Sb2TlP3 (P-6m2)

This crystal was derived from Sb2GaP3 (P-6m2; itself a randomly generated crystal) by replacing Ga by Tl.

How was it computed?
PBEsol: plane-wave DFT (VASP), gave the structure
MACE-MPA-0: machine-learned potential, relaxed for itself

Computing times, on virtual CPUs of a shared server
Method | k-points | One run
PBEsol (VASP) | 9×9×4 | 1.8 min on 1 CPU
r2SCAN+rVV10 (VASP) | 9×9×4 | 2.9 min on 4 CPUs
MACE-MPA-0 | n/a | under 1 s on 1 CPU
One run is the wall time to compute the 6-atom cell from scratch, at fixed geometry with those k-points, plus any analysis of its bands, orbitals and charges, which differs between methods.

A machine-learned potential finds that this structure, once disturbed, distorts and gains at least 86 meV per atom. The density of states is a broadened average over interpolated bands, and can be 20% or more from the value at the Fermi level itself. The formation energy's elemental references include orthorhombic P.

Where are the atoms?
data_Sb2TlP3
_symmetry_space_group_name_H-M 'P-6m2'
_symmetry_Int_Tables_number 187
_cell_length_a 4.682
_cell_length_b 4.682
_cell_length_c 8.608
_cell_angle_alpha 90
_cell_angle_beta 90
_cell_angle_gamma 120
loop_
_atom_site_label
_atom_site_fract_x
_atom_site_fract_y
_atom_site_fract_z
P1 0.6667 0.3333 0.1287
P2 0.3333 0.6667 0.5
Tl1 0.6667 0.3333 0.5
Sb1 0.3333 0.6667 0.1801

What is known of its stability?
At 0 K, MACE-MPA-0 finds almost no stiffness against one strain. In PBEsol it is unstable against its elements.

What does the calculation predict?
Property | Method and value
Formation energy (eV/atom) | PBEsol gives 0.306, MACE-MPA-0 gives 0.289
Volume per atom (Å³) | PBEsol gives 27.24, MACE-MPA-0 gives 29.00
Density of states at E_F (states/eV per atom) | PBEsol gives 0.57

It has no band gap in PBEsol, and the states at the Fermi level are mainly P p and Sb p.